Relaxed crystal structures

MgO2 (Pa-3), relaxed in HSEsol:
{"group": "Pa-3", "cell": {"a": 4.796}, "sites": [["Mg", "4a", 0, 0, 0], ["O", "8c", 0.4128, 0.4128, 0.4128]]}

MgSe2 (Pa-3), relaxed in HSEsol:
{"group": "Pa-3", "cell": {"a": 6.409}, "sites": [["Mg", "4a", 0, 0, 0], ["Se", "8c", 0.3941, 0.3941, 0.3941]]}

MgS2 (Pa-3), relaxed in HSEsol:
{"group": "Pa-3", "cell": {"a": 6.051}, "sites": [["Mg", "4a", 0, 0, 0], ["S", "8c", 0.4011, 0.4011, 0.4011]]}

Mg3Si2S7 (P1), relaxed in HSEsol:
{"group": "P1", "cell": {"a": 8.727, "b": 6.251, "c": 5.723, "alpha": 62.81, "beta": 90.85, "gamma": 76.37}, "sites": [["Si", "1a", 0.071, 0.286, 0.107], ["Si", "1a", 0.6527, 0.6167, 0.9534], ["Mg", "1a", 0.221, 0.823, 0.8647], ["Mg", "1a", 0.4889, 0.0647, 0.2439], ["Mg", "1a", 0.8002, 0.1862, 0.695], ["S", "1a", 0.0121, -0.0074, 0.0677], ["S", "1a", 0.5756, 0.3709, 0.8536], ["S", "1a", 0.1291, 0.5377, 0.7634], ["S", "1a", 0.7115, 0.8846, 0.6052], ["S", "1a", 0.2496, 0.1572, 0.4306], ["S", "1a", 0.8639, 0.4604, 0.245], ["S", "1a", 0.4709, 0.7263, 0.1453]]}

Mg3Ti2O7 (P-1), relaxed in HSEsol:
{"group": "P-1", "cell": {"a": 4.924, "b": 5.308, "c": 5.309, "alpha": 91.35, "beta": 104.97, "gamma": 101.61}, "sites": [["Mg", "1a", 0, 0, 0], ["Mg", "2i", 0.6094, 0.3236, 0.1842], ["Ti", "2i", 0.7004, 0.8363, 0.4223], ["O", "1h", 0.5, 0.5, 0.5], ["O", "2i", 0.3813, 0.985, 0.2589], ["O", "2i", 0.2615, 0.3148, 0.8774], ["O", "2i", 0.0625, 0.8388, 0.6693]]}

Mg3Ti2O7 (C2/m), relaxed in HSEsol:
{"group": "C2/m", "cell": {"a": 9.706, "b": 3.932, "c": 6.487, "beta": 97.11}, "sites": [["Mg", "2a", 0, 0, 0], ["Mg", "4i", 0.7038, 0, 0.1588], ["Ti", "4i", 0.4096, 0, 0.3136], ["O", "2b", 0, 0.5, 0], ["O", "4i", 0.2314, 0, 0.149], ["O", "4i", 0.91, 0, 0.263], ["O", "4i", 0.6085, 0, 0.4177]]}

Mg3Hf2O7 (P-1), relaxed in HSEsol:
{"group": "P-1", "cell": {"a": 5.122, "b": 5.545, "c": 5.607, "alpha": 89.22, "beta": 107.3, "gamma": 99.97}, "sites": [["Mg", "1a", 0, 0, 0], ["Mg", "2i", 0.5968, 0.327, 0.1811], ["Hf", "2i", 0.7012, 0.8322, 0.4247], ["O", "1h", 0.5, 0.5, 0.5], ["O", "2i", 0.3745, 1.0052, 0.2592], ["O", "2i", 0.2672, 0.3266, 0.8795], ["O", "2i", 0.0806, 0.8456, 0.6903]]}

MgS2 (Pnnm), relaxed in HSEsol:
{"group": "Pnnm", "cell": {"a": 4.89, "b": 6.056, "c": 3.839}, "sites": [["Mg", "2a", 0, 0, 0], ["S", "4g", 0.1704, 0.3981, 0]]}

Mg3O(CO3)2 (P-62m), relaxed in HSEsol:
{"group": "P-62m", "cell": {"a": 7.106, "c": 2.987}, "sites": [["Mg", "3f", 0.2639, 0, 0], ["O", "1a", 0, 0, 0], ["C", "2d", "1/3", "2/3", 0.5], ["O", "6k", 0.4603, 0.2144, 0.5]]}

MgS2 (R-3m), relaxed in HSEsol:
{"group": "R-3m", "cell": {"a": 3.917, "c": 13.587}, "sites": [["Mg", "3a", 0, 0, 0], ["S", "6c", 0, 0, 0.4238]]}

MgS2 (P-421m), relaxed in HSEsol:
{"group": "P-42_1m", "cell": {"a": 5.507, "c": 3.829}, "sites": [["Mg", "2a", 0, 0, 0], ["S", "4e", 0.1336, 0.6336, 0.3281]]}
